Relaxed crystal structures

Sr3Fe3SbSi2O14 (P321), relaxed in HSE06:
{"group": "P321", "cell": {"a": 8.345, "c": 5.148}, "sites": [["Sr", "3e", 0.4299, 0, 0], ["Fe", "3f", 0.7497, 0, 0.5], ["Sb", "1a", 0, 0, 0], ["Si", "2d", "1/3", "2/3", 0.4632], ["O", "2d", "1/3", "2/3", 0.7735], ["O", "6g", 0.091, 0.2193, 0.773], ["O", "6g", 0.167, 0.6913, 0.3328]]}

Ca3Fe3SbSi2O14 (P321), relaxed in HSE06:
{"group": "P321", "cell": {"a": 8.151, "c": 5.059}, "sites": [["Ca", "3e", 0.425, 0, 0], ["Fe", "3f", 0.7479, 0, 0.5], ["Sb", "1a", 0, 0, 0], ["Si", "2d", "1/3", "2/3", 0.4475], ["O", "2d", "1/3", "2/3", 0.7631], ["O", "6g", 0.0816, 0.2222, 0.7679], ["O", "6g", 0.1546, 0.6756, 0.3117]]}

Ba3Fe3SbSi2O14 (P321), relaxed in HSE06:
{"group": "P321", "cell": {"a": 8.567, "c": 5.247}, "sites": [["Ba", "3e", 0.4331, 0, 0], ["Fe", "3f", 0.7492, 0, 0.5], ["Sb", "1a", 0, 0, 0], ["Si", "2d", "1/3", "2/3", 0.4798], ["O", "2d", "1/3", "2/3", 0.7839], ["O", "6g", 0.1011, 0.2152, 0.7774], ["O", "6g", 0.1767, 0.7018, 0.3571]]}

Ba3Ga3SbSi2O14 (P321), relaxed in HSE06:
{"group": "P321", "cell": {"a": 8.514, "c": 5.192}, "sites": [["Ba", "3e", 0.4339, 0, 0], ["Ga", "3f", 0.7486, 0, 0.5], ["Sb", "1a", 0, 0, 0], ["Si", "2d", "1/3", "2/3", 0.4832], ["O", "2d", "1/3", "2/3", 0.79], ["O", "6g", 0.1032, 0.2169, 0.7753], ["O", "6g", 0.1763, 0.703, 0.3594]]}
